Relaxed crystal structures

Ag5V2Se8 (P-42m), relaxed in PBEsol:
{"group": "P-42m", "cell": {"a": 5.911, "c": 11.534}, "sites": [["Ag", "1a", 0, 0, 0], ["V", "2g", 0, 0, 0.2598], ["Ag", "4m", 0, 0.5, 0.2712], ["Se", "4n", 0.2336, 0.2336, 0.1428], ["Se", "4n", 0.2053, 0.2053, 0.6067]]}
